Relaxed structures: Im-3m Na(110) on Fd-3m Bi2Ru2O7(110)

6 cells of Na(110) on 1 of Bi2Ru2O7(110), with [1-1-1] along [1-10]; the film is strained by +0.2% and +0.2% in the plane and +0.1% along its normal. The learned potential PET-MAD placed the film on the substrate, for up to three pairs of terminations. DFT then relaxed up to 6 Å on each side of the interface, with the rest of the substrate held and the rest of the film rigid, and the same atoms of each slab alone.

The interface (Bi16Na24O56Ru16), relaxed in r2SCAN+rVV10:
112
Lattice="7.2593 0 0 0 10.2662 0 0 0 38.4" pbc="T T F"
O 6.037 0.064 7.361
O 2.404 2.503 7.365
O 1.608 10.026 7.448
O 5.237 2.804 7.452
Bi 6.977 4.222 7.661
Bi 3.349 8.61 7.654
Ru 3.633 3.832 7.889
Ru 0.003 8.996 7.882
O 5.107 5.187 8.145
O 1.48 7.645 8.148
O 2.394 5.088 8.39
O 6.022 7.744 8.386
Bi 1.931 1.297 9.086
Bi 5.56 1.261 9.086
O 3.746 10.075 9.143
O 0.115 2.752 9.151
O 7.243 5.487 9.542
O 3.615 7.344 9.537
O 3.69 2.963 9.585
Ru 1.814 6.356 9.592
Ru 5.444 6.477 9.591
O 0.062 9.867 9.579
O 5.032 5.227 11.015
O 1.403 7.605 11.018
O 2.081 5.065 11.118
O 5.711 7.767 11.121
Bi 0.152 3.746 11.322
Bi 3.783 9.087 11.323
Ru 3.662 3.824 11.396
Ru 0.032 9.009 11.394
O 2.128 2.616 11.742
O 5.757 10.218 11.739
O 5.023 2.587 11.85
O 1.39 10.248 11.85
O 3.63 0.474 13.153
Ru 1.815 1.283 13.153
Ru 5.444 1.283 13.153
O 0 2.092 13.153
O 3.63 4.659 13.153
O 0 5.133 13.153
Bi 1.815 6.416 13.153
Bi 5.444 6.416 13.153
O 3.63 7.7 13.153
O 0 8.174 13.153
O 1.48 0 14.632
O 5.78 0 14.632
O 2.15 2.567 14.632
O 5.109 2.567 14.632
Bi 0 3.85 14.968
Ru 3.63 3.85 14.968
Ru 0 8.983 14.968
Bi 3.63 8.983 14.968
O 2.15 5.133 15.303
O 5.109 5.133 15.303
O 1.48 7.7 15.303
O 5.78 7.7 15.303
Bi 5.535 1.254 16.719
Bi 1.928 1.365 16.674
O 0.01 5.625 16.725
Ru 1.838 6.433 16.704
Ru 5.429 6.379 16.739
O 3.637 7.23 16.771
O 0.168 2.717 16.936
O 3.594 2.888 16.905
O 7.123 9.718 16.889
O 3.756 10.138 16.954
O 2.217 4.991 17.941
O 5.198 5 18.108
O 1.388 7.671 18.112
O 5.63 7.543 18.39
Bi 0.164 4.25 18.551
Bi 3.659 8.79 18.659
Ru 7.167 8.827 18.7
Ru 3.664 3.959 18.764
O 5.639 9.986 19.192
O 1.26 9.881 19.422
Ru 5.172 1.58 19.574
O 2.045 3.182 19.585
O 7.038 1.996 19.688
O 3.419 0.899 19.779
Ru 1.577 1.385 19.817
O 3.502 5.378 20.184
O 4.865 3.332 20.272
Bi 1.55 6.397 20.372
Bi 5.425 6.402 20.36
O 7.101 8.013 20.655
O 4.198 7.993 21.11
Na 2.42 9.449 21.492
Na 5.776 9.623 21.454
Na 6.836 3.488 21.605
Na 3.01 3.649 21.642
O 1.389 5.419 22.385
Na 3.389 6.642 22.794
Na 7.216 7.136 22.877
Na 1.298 4.75 24.537
Na 7.193 1.31 25.028
Na 3.575 1.421 25.044
Na 4.997 4.801 25.34
Na 1.991 8.425 25.515
Na 5.532 8.411 25.464
Na 2.223 3.204 28.148
Na 5.853 3.204 28.148
Na 3.433 6.626 28.148
Na 7.062 6.626 28.148
Na 1.013 10.048 28.148
Na 4.643 10.048 28.148
Na 3.433 1.497 31.105
Na 7.063 1.497 31.105
Na 1.013 4.919 31.105
Na 4.643 4.919 31.105
Na 2.223 8.341 31.105
Na 5.853 8.341 31.105

The strained slab of Im-3m Na(110) alone (Na24), relaxed in r2SCAN+rVV10:
24
Lattice="7.2593 0 0 0 10.2662 0 0 0 22.4" pbc="T T F"
Na 2.326 3.22 6.798
Na 5.951 3.228 6.796
Na 3.527 6.687 6.832
Na 7.183 6.697 6.777
Na 1.181 10.072 6.838
Na 4.799 10.074 6.824
Na 3.529 1.488 9.69
Na 7.17 1.483 9.711
Na 1.102 4.894 9.696
Na 4.751 4.905 9.702
Na 2.297 8.349 9.707
Na 5.947 8.332 9.73
Na 2.358 3.192 12.665
Na 5.988 3.192 12.665
Na 3.568 6.614 12.665
Na 7.197 6.614 12.665
Na 1.148 10.036 12.665
Na 4.778 10.036 12.665
Na 3.568 1.485 15.622
Na 7.198 1.485 15.622
Na 1.148 4.907 15.622
Na 4.778 4.907 15.622
Na 2.358 8.329 15.622
Na 5.988 8.329 15.622

The interface (Bi16Na24O56Ru16), relaxed in r2SCAN+rVV10:
112
Lattice="7.2593 0 0 0 10.2662 0 0 0 38.4" pbc="T T F"
O 4.929 2.326 6.622
O 2.09 2.672 6.629
Bi 0.366 4.08 6.778
Ru 3.683 3.684 7.015
O 2.194 5.08 7.34
O 4.897 5.019 7.42
O 7.188 2.821 8.39
O 0.003 5.743 8.397
O 3.549 10.234 8.414
Bi 5.344 1.298 8.53
Bi 1.751 1.196 8.741
Ru 5.39 6.285 8.718
O 0.011 9.955 8.668
O 3.635 2.971 8.784
Ru 1.833 6.328 8.811
O 3.615 7.088 8.835
O 1.473 7.819 10.032
O 5.791 7.75 10.001
O 2.12 5.137 10.219
O 5.152 5.13 10.222
Bi 3.655 8.878 10.198
Ru 7.257 9.07 10.408
Ru 3.62 3.888 10.52
Bi 7.186 3.635 10.577
O 1.484 0.041 10.817
O 2.138 2.567 10.848
O 5.123 2.582 10.854
O 5.848 10.247 10.937
O 7.235 5.1 12.244
O 3.599 7.756 12.212
Ru 1.852 1.277 12.326
Ru 5.417 1.251 12.318
O 0 2.086 12.3
O 3.647 4.664 12.337
O 0.018 8.161 12.285
O 3.627 0.576 12.389
Bi 5.433 6.449 12.369
Bi 1.773 6.481 12.419
O 1.48 0 13.786
O 5.78 0 13.786
O 2.15 2.567 13.786
O 5.109 2.567 13.786
Bi 0 3.85 14.121
Ru 3.63 3.85 14.121
Ru 0 8.983 14.121
Bi 3.63 8.983 14.121
O 2.15 5.133 14.457
O 5.109 5.133 14.457
O 1.48 7.7 14.457
O 5.78 7.7 14.457
Bi 5.482 1.209 15.887
O 0.019 5.54 15.947
Ru 1.826 6.407 15.902
Ru 5.467 6.412 15.941
O 3.644 7.257 15.929
O 7.223 9.815 15.892
Bi 1.849 1.371 15.958
O 3.618 2.969 15.958
O 3.593 10.164 16.126
O 7.193 2.72 16.221
O 2.189 5.047 17.287
O 5.96 7.695 17.257
O 5.083 5.049 17.4
O 1.515 7.745 17.38
Ru 7.233 9.02 17.689
Ru 3.58 3.774 17.767
Bi 0.221 4.106 17.804
Bi 3.419 8.798 17.761
O 5.822 0.092 17.931
O 2.002 2.539 18.034
O 1.548 10.243 17.975
O 4.673 2.455 18.43
O 7.124 2.214 19.375
Bi 4.91 6.214 19.412
Ru 1.463 1.194 19.503
Ru 5.482 1.157 19.521
O 3.572 0.215 19.745
O 3.576 4.647 19.717
O 0.093 8.467 19.706
Bi 1.098 6.662 20.268
O 3.333 7.493 20.567
Na 3.574 2.724 20.824
O 6.356 5.542 20.828
Ru 6.79 9.981 20.866
O 1.166 0.621 21.307
Na 6.739 3.333 21.359
O 5.482 1.441 21.517
Bi 3.475 9.364 21.523
O 5.504 8.889 21.903
O 1.161 7.221 22.261
Na 3.074 6.116 22.59
Na 6.273 6.869 22.679
Na 0.959 9.229 23.247
Na 5.46 0.551 23.49
Na 4.996 5.071 25.949
Na 1.377 5.188 25.913
Na 2.871 8.519 26.125
Na 0.146 1.71 26.183
Na 3.652 1.745 26.174
Na 6.368 8.522 26.302
Na 2.633 3.409 29.032
Na 6.263 3.409 29.032
Na 0.213 6.832 29.032
Na 3.843 6.832 29.032
Na 1.423 10.254 29.032
Na 5.053 10.254 29.032
Na 0.213 1.702 31.989
Na 3.843 1.702 31.989
Na 1.423 5.125 31.989
Na 5.053 5.125 31.989
Na 2.633 8.547 31.989
Na 6.263 8.547 31.989

The interface (Bi16Na24O56Ru16), relaxed in r2SCAN+rVV10:
112
Lattice="7.2593 0 0 0 10.2662 0 0 0 38.4" pbc="T T F"
O 3.644 0.983 7.438
O 0.016 1.593 7.428
O 0.005 5.051 7.43
O 3.633 7.77 7.428
O 0.009 8.074 7.55
O 3.635 4.75 7.554
Bi 1.817 6.426 7.622
Bi 5.451 6.402 7.622
Ru 1.83 1.294 7.654
Ru 5.461 1.274 7.653
O 5.735 10.166 8.95
O 5.163 2.624 8.982
O 2.099 2.66 8.958
O 1.534 10.207 8.981
Ru 3.627 3.883 9.228
Ru 0.001 8.945 9.223
Bi 0.023 4.023 9.317
Bi 3.652 8.808 9.314
O 2.127 5.18 9.62
O 5.151 5.176 9.611
O 1.524 7.655 9.609
O 5.759 7.652 9.62
O 3.555 0.002 11.148
O 3.715 3.15 11.115
O 0.006 5.638 11.129
O 3.637 7.197 11.127
O 0.083 9.685 11.114
Bi 1.643 1.117 11.22
Bi 5.273 1.445 11.221
O 7.184 2.558 11.151
Ru 1.823 6.417 11.179
Ru 5.452 6.415 11.178
O 2.15 5.133 12.624
O 5.109 5.133 12.624
O 1.48 7.7 12.624
O 5.78 7.7 12.624
Bi 0 3.85 12.96
Ru 3.63 3.85 12.96
Ru 0 8.983 12.96
Bi 3.63 8.983 12.96
O 1.48 0 13.295
O 5.78 0 13.295
O 2.15 2.567 13.295
O 5.109 2.567 13.295
O 3.63 0.474 14.774
Ru 1.815 1.283 14.774
Ru 5.444 1.283 14.774
O 0 2.092 14.774
O 3.63 4.659 14.774
O 0 5.133 14.774
Bi 1.815 6.416 14.774
Bi 5.444 6.416 14.774
O 3.63 7.7 14.774
O 0 8.174 14.774
O 5.009 2.575 16.108
O 1.384 10.25 16.09
O 2.118 2.591 16.221
O 5.745 10.243 16.22
Bi 0.134 3.733 16.549
Ru 3.652 3.837 16.574
Ru 0.024 8.998 16.556
Bi 3.758 9.1 16.555
O 2.072 5.062 16.863
O 4.998 5.203 16.939
O 1.37 7.629 16.927
O 5.706 7.769 16.86
Ru 1.782 6.357 18.335
Ru 5.419 6.479 18.343
O 3.671 2.974 18.418
O 7.204 5.551 18.383
O 3.573 7.294 18.385
O 0.042 9.863 18.36
Bi 1.978 1.333 18.717
Bi 5.612 1.274 18.67
O 0.183 2.735 18.735
O 3.82 10.123 18.75
O 2.181 5.121 19.831
O 1.421 7.609 19.834
O 5.868 7.716 19.797
O 5.063 5.265 19.88
Ru 7.252 8.96 20.039
Ru 3.645 3.93 20.102
Bi 7.054 4.241 20.17
Bi 3.373 8.595 20.159
O 1.706 10.073 20.449
O 5.997 0.158 20.517
O 5.314 2.761 20.528
O 2.335 2.422 20.601
Na 4.04 1.06 21.454
Na 1.678 6.424 21.739
Na 5.343 6.671 21.74
Na 0.405 1.016 21.754
Na 2.004 3.436 22.575
Na 5.325 3.453 22.729
Na 1.613 8.859 24.69
Na 5.244 8.911 24.869
Na 0.131 5.469 25.03
Na 3.751 5.536 25.079
Na 3.064 1.86 25.334
Na 6.731 1.894 25.324
Na 0.398 0.232 28.016
Na 4.028 0.232 28.016
Na 1.608 3.654 28.016
Na 5.238 3.654 28.016
Na 2.818 7.076 28.016
Na 6.447 7.076 28.016
Na 2.818 1.947 30.974
Na 6.448 1.947 30.974
Na 0.398 5.369 30.974
Na 4.028 5.369 30.974
Na 1.608 8.791 30.974
Na 5.238 8.791 30.974
